Relaxed surfaces of Sr2VMoO6 (Fm-3m)

Miller indices refer to the conventional cell with roughly a = 7.8 Å. A slab's termination, or an adsorbate's site, needn't be the most stable one. Unless it was free, the lattice is the bulk crystal's, which may come from another functional.

A (211) slab (8 Mo, 48 O, 16 Sr and 8 V atoms), relaxed in r2SCAN with the first 24 atoms held:
80
Lattice="5.5409 0 0 0 13.573 0 0 0 28.2016" pbc="T T F"
O 1.389 5.659 12.499
O 4.152 5.659 12.499
O 1.382 12.44 12.503
O 4.159 12.44 12.503
Sr 0 1.132 13.301
O 2.77 1.14 13.313
V 0 4.525 13.301
Sr 0 7.918 13.301
O 2.77 7.91 13.289
Mo 0 11.312 13.301
O 1.389 3.391 14.103
O 4.152 3.391 14.103
O 1.382 10.184 14.099
O 4.159 10.184 14.099
Mo 2.77 2.263 14.901
O 0 5.665 14.913
Sr 2.77 5.656 14.901
V 2.77 9.05 14.901
O 0 12.435 14.889
Sr 2.77 12.443 14.901
O 1.389 1.135 15.698
O 4.152 1.135 15.698
O 1.382 7.916 15.703
O 4.159 7.916 15.703
O 2.762 12.387 7.245
O 2.799 5.518 7.353
Sr 2.785 7.705 8.512
Mo 2.864 11.219 8.545
Sr 2.782 1.027 8.584
V 2.783 4.428 8.615
O 0.009 0.833 8.651
O 0.107 7.645 8.655
O 4.266 10.092 8.875
O 1.398 3.349 9.075
O 4.159 3.339 9.086
O 1.459 10.146 9.221
V 0.049 8.922 9.916
Mo 0.007 2.196 9.961
O 2.803 5.588 10.053
O 2.793 12.374 10.051
Sr 0.023 5.637 10.192
Sr 0.041 12.461 10.257
O 1.427 1.133 10.904
O 4.139 1.137 10.917
O 1.433 7.917 10.912
O 4.162 7.975 10.87
O 0.013 3.412 11.611
O 5.528 10.23 11.642
V 2.783 0.007 11.736
Mo 2.788 6.794 11.724
Sr 2.769 3.331 11.759
Sr 2.761 10.106 11.786
Sr 0.01 3.468 16.416
Sr 0.001 10.244 16.442
Mo 5.523 6.781 16.478
V 5.528 13.568 16.466
O 2.785 3.346 16.559
O 2.757 10.163 16.591
O 4.147 5.603 17.331
O 1.335 5.655 17.291
O 1.344 12.442 17.298
O 4.172 12.438 17.284
Sr 2.73 1.113 17.944
Sr 2.748 7.938 18.01
O 5.51 7.988 18.149
O 5.516 1.201 18.151
Mo 2.763 11.379 18.24
V 2.723 4.653 18.285
O 1.319 3.422 18.982
O 1.372 10.227 19.127
O 4.152 10.235 19.115
O 4.054 3.491 19.327
O 2.66 5.931 19.547
V 5.528 9.147 19.586
Sr 5.529 12.548 19.618
O 2.763 12.742 19.551
Mo 5.45 2.356 19.656
Sr 5.528 5.87 19.689
O 5.512 8.057 20.848
O 0.008 1.188 20.956

A (211) slab (8 Mo, 48 O, 16 Sr and 8 V atoms), relaxed in r2SCAN with the first 36 atoms held:
80
Lattice="5.5409 0 0 0 13.573 0 0 0 29.7731" pbc="T T F"
V 0 0 12.487
Sr 0 3.393 12.487
O 2.77 3.385 12.475
Mo 0 6.787 12.487
Sr 0 10.18 12.487
O 2.77 10.188 12.499
O 1.382 5.659 13.285
O 4.159 5.659 13.285
O 1.389 12.439 13.289
O 4.152 12.439 13.289
O 0 1.14 14.099
Sr 2.77 1.131 14.087
V 2.77 4.525 14.087
O 0 7.909 14.075
Sr 2.77 7.918 14.087
Mo 2.77 11.311 14.087
O 1.382 3.391 14.889
O 4.159 3.391 14.889
O 1.389 10.183 14.884
O 4.152 10.183 14.884
Mo 0 2.263 15.686
Sr 0 5.656 15.686
O 2.77 5.664 15.698
V 0 9.049 15.686
Sr 0 12.442 15.686
O 2.77 12.434 15.674
O 1.382 1.135 16.484
O 4.159 1.135 16.484
O 1.389 7.915 16.488
O 4.152 7.915 16.488
V 2.77 0.001 17.286
O 0 3.385 17.274
Sr 2.77 3.394 17.286
Mo 2.77 6.787 17.286
O 0 10.189 17.298
Sr 2.77 10.18 17.286
O 0 12.526 8.007
O 1.309 5.82 8.811
O 4.232 5.82 8.811
V 0 4.852 9.316
Mo 0 11.305 9.258
O 2.77 0.948 9.445
Sr 0 1.208 9.375
Sr 0 7.866 9.372
O 1.407 10.123 9.746
O 4.134 10.123 9.746
O 1.362 3.31 10.035
O 4.179 3.31 10.035
Mo 2.77 2.268 10.768
O 0 12.358 10.839
Sr 2.77 5.572 10.862
V 2.77 9.179 10.866
O 0 5.48 11.037
Sr 2.77 12.574 11.033
O 1.374 7.922 11.529
O 4.167 7.922 11.529
O 1.381 1.127 11.682
O 4.16 1.127 11.682
O 1.39 12.447 18.091
O 4.151 12.447 18.091
O 1.397 5.651 18.244
O 4.144 5.651 18.244
Sr 0 0.999 18.74
O 2.77 8.093 18.736
O 2.77 1.216 18.934
V 0 4.395 18.907
Sr 0 8.001 18.911
Mo 0 11.306 19.005
O 1.409 10.263 19.738
O 4.132 10.263 19.738
O 1.364 3.451 20.027
O 4.177 3.451 20.027
O 0 12.625 20.328
Sr 2.77 5.708 20.401
Sr 2.77 12.366 20.398
Mo 2.77 2.269 20.515
V 2.77 8.721 20.457
O 1.461 7.753 20.962
O 4.08 7.753 20.962
O 2.77 1.047 21.766

A (100) slab (4 Mo, 24 O, 8 Sr and 4 V atoms, net moment 0.1 μB), relaxed in r2SCAN with the first 20 atoms held:
40
Lattice="5.5409 0 0 0 5.5409 0 0 0 29.1296" pbc="T T F"
O 0 0 11.619
Sr 2.77 0 11.633
Sr 0 2.77 11.633
O 2.77 2.77 11.648
V 0 0 13.592
O 1.389 1.389 13.592
O 4.152 1.389 13.592
Mo 2.77 2.77 13.592
O 1.389 4.152 13.592
O 4.152 4.152 13.592
O 2.77 2.77 15.537
O 0 0 15.566
Sr 2.77 0 15.552
Sr 0 2.77 15.552
Mo 0 0 17.511
O 1.382 1.382 17.511
O 4.159 1.382 17.511
V 2.77 2.77 17.511
O 1.382 4.159 17.511
O 4.159 4.159 17.511
O 0 0 7.657
O 2.77 2.77 7.664
Sr 2.77 0 7.872
Sr 0 2.77 7.872
V 2.77 2.77 9.605
Mo 0 0 9.65
O 1.383 1.383 9.651
O 4.158 1.383 9.651
O 1.383 4.158 9.651
O 4.158 4.158 9.651
O 0 0 19.468
O 2.77 2.77 19.479
Sr 2.77 0 19.575
Sr 0 2.77 19.575
Mo 2.77 2.77 21.347
V 0 0 21.363
O 1.394 1.394 21.419
O 4.147 1.394 21.419
O 1.394 4.147 21.419
O 4.147 4.147 21.419

A (111) slab (6 Mo, 36 O, 12 Sr and 6 V atoms, net moment 0.8 μB), relaxed in r2SCAN with the first 28 atoms held:
60
Lattice="5.5409 0 0 0 9.598 0 0 0 28.976" pbc="T T F"
Sr 0 0.001 12.224
O 2.77 0.013 12.233
O 1.389 2.399 12.227
O 4.152 2.399 12.227
O 0 4.812 12.233
Sr 2.77 4.8 12.224
O 1.382 7.198 12.227
O 4.159 7.198 12.227
Mo 2.77 1.601 13.355
Mo 0 6.4 13.355
O 1.389 0.804 14.483
O 4.152 0.804 14.483
Sr 0 3.201 14.487
O 2.77 3.189 14.478
O 1.382 5.603 14.483
O 4.159 5.603 14.483
O 0 7.988 14.478
Sr 2.77 8 14.487
V 0 0.002 15.618
V 2.77 4.801 15.618
Sr 2.77 1.602 16.749
Sr 0 6.401 16.749
O 0 1.614 16.757
O 1.382 3.999 16.752
O 4.159 3.999 16.752
O 2.77 6.413 16.757
O 1.389 8.798 16.752
O 4.152 8.798 16.752
O 0.119 0.827 7.38
Sr 5.457 3.179 7.783
O 3.018 3.401 7.757
O 1.082 5.349 7.927
O 5.289 7.817 8.004
Mo 2.567 4.827 8.819
Mo 0.002 9.341 8.772
O 2.847 6.428 9.833
O 0.062 1.727 9.869
O 1.437 8.975 9.856
O 4.282 4.114 9.954
Sr 5.478 6.314 10.006
O 4.146 9.111 9.99
Sr 2.787 1.686 10.057
O 1.575 3.977 10.149
V 2.789 8.034 11.049
V 5.527 3.203 11.077
Mo 2.819 7.986 17.919
Mo 5.533 3.227 17.974
Sr 0.036 0.114 18.735
Sr 2.761 4.715 18.766
O 2.716 0.003 19.126
O 5.526 4.911 19.142
O 4.432 7.419 19.084
O 4.114 2.37 19.189
O 1.39 2.391 19.264
O 1.76 7.001 19.537
V 2.775 1.564 20.074
V 0.085 6.459 20.081
Sr 3.08 8.148 21.295
O 2.927 0.928 21.642
O 5.213 6.982 21.663

A (311) slab (10 Mo, 60 O, 20 Sr and 10 V atoms, net moment 2.6 μB), relaxed in r2SCAN with the first 32 atoms held:
100
Lattice="9.598 0 0 -3.2005 10.6104 0 0 0 27.2134" pbc="T T F"
V 4.799 1.447 11.83
V 3.199 6.752 11.83
Sr 1.6 0.482 12.421
O 6.411 0.475 12.425
O 0.802 3.135 12.416
O 5.601 3.139 12.423
Sr 0 5.787 12.421
O 4.811 5.78 12.425
O -0.798 8.441 12.416
O 4.001 8.444 12.423
Mo 6.398 4.823 13.012
Mo 4.798 10.128 13.012
O 3.997 1.205 13.607
O 8.796 1.201 13.601
Sr 3.199 3.858 13.602
O 7.986 3.865 13.598
O 2.397 6.51 13.607
O 7.196 6.506 13.601
Sr 1.599 9.163 13.602
O 6.386 9.171 13.598
V 0 2.894 14.193
V -1.6 8.199 14.193
O 1.612 1.922 14.788
Sr 6.399 1.929 14.784
O 0.802 4.586 14.785
O 5.601 4.582 14.779
O 0.012 7.227 14.788
Sr 4.799 7.234 14.784
O -0.798 9.891 14.785
O 4.001 9.887 14.779
Mo 3.2 0.964 15.374
Mo 1.599 6.27 15.374
O 5.162 1.654 7.248
O 6.737 6.075 7.986
Mo 6.492 1.942 8.356
Mo 5.433 7.169 8.566
O 7.979 0.902 8.676
O 5.496 8.965 8.904
Sr 3.273 0.978 8.971
O 6.974 3.623 8.997
O 2.535 3.704 8.973
O 0.986 9.018 8.971
Sr 1.581 6.25 9.054
V 9.56 0.019 9.524
V 7.879 5.355 9.468
O 3.922 6.759 9.701
O 5.56 1.552 9.959
O 0.8 1.713 9.978
O -0.023 4.397 9.992
O -0.781 7.036 9.969
O -1.56 9.722 9.991
Sr 3.202 9.589 10.138
Sr 4.708 4.289 10.234
Mo 1.566 3.385 10.529
Mo 0.003 8.704 10.531
O 3.173 2.406 11.206
O 1.595 7.714 11.196
O 5.61 10.412 11.246
Sr 8.064 2.487 11.282
O 2.347 5.059 11.256
O 7.216 5.123 11.259
O 0.773 10.36 11.259
Sr 6.535 7.776 11.428
Sr 7.972 5.289 15.891
O 4.749 0.019 16.045
O -0.748 2.682 16.019
O 3.995 2.688 16.03
O 3.179 5.349 16.005
O -2.334 7.987 16.048
O 2.388 7.996 15.985
Sr 6.394 10.608 15.968
V 4.797 4.367 16.599
V 3.168 9.635 16.599
O 5.735 6.036 17.035
O 2.214 0.673 17.092
O 7.224 0.725 17.051
O 6.479 3.422 17.116
O 4.842 8.662 17.072
Sr 1.684 3.338 17.214
O 0.734 6.009 17.191
Sr 0.022 8.761 17.246
Mo 7.994 2.365 17.826
Mo 6.39 7.762 17.823
O 4.138 4.276 18.317
Sr 3.143 6.765 18.341
O 2.576 9.402 18.327
O -0.132 1.356 18.412
Sr 4.731 1.425 18.389
O -2.581 9.417 18.434
O -0.817 4.1 18.539
O -1.596 6.782 18.486
V -0.096 5.751 18.794
V 1.792 0.568 18.891
O 2.31 2.119 19.314
Sr 6.28 4.808 19.274
O 5.363 7.322 19.345
Sr 4.708 10.128 19.3
O -0.139 10.155 19.332
O 6.93 2.047 19.377
O 1.117 6.178 19.844

A (110) slab (4 Mo, 24 O, 8 Sr and 4 V atoms), relaxed in r2SCAN with the first 16 atoms held:
40
Lattice="5.5409 0 0 0 7.8371 0 0 0 26.4892" pbc="T T F"
V 0 0 11.859
O 0 1.974 11.859
Sr 2.77 1.959 11.859
Mo 0 3.919 11.859
O 0 5.863 11.859
Sr 2.77 5.878 11.859
O 1.389 0 13.248
O 4.152 0 13.248
O 1.382 3.919 13.241
O 4.159 3.919 13.241
Mo 2.77 0 14.63
O 2.77 1.945 14.63
Sr 0 1.959 14.63
V 2.77 3.919 14.63
Sr 0 5.878 14.63
O 2.77 5.892 14.63
O 4.446 0 7.935
O 1.275 3.919 8.011
Mo 2.999 0 9.032
Sr 0.08 1.934 9.108
O 2.816 1.979 9.079
V 2.58 3.919 9.117
Sr 0.08 5.903 9.108
O 2.816 5.858 9.079
O 4.327 3.919 10.237
O 1.259 0 10.369
O 1.567 3.919 10.629
O 3.992 0 10.675
O 4.319 3.919 15.815
O 1.201 0 15.86
O 1.51 3.919 16.12
O 3.983 0 16.255
V 0.189 0 17.373
O 5.495 1.94 17.411
Sr 2.689 1.985 17.381
Sr 2.689 5.853 17.381
O 5.495 5.897 17.411
Mo 5.312 3.919 17.458
O 1.496 0 18.478
O 3.865 3.919 18.554
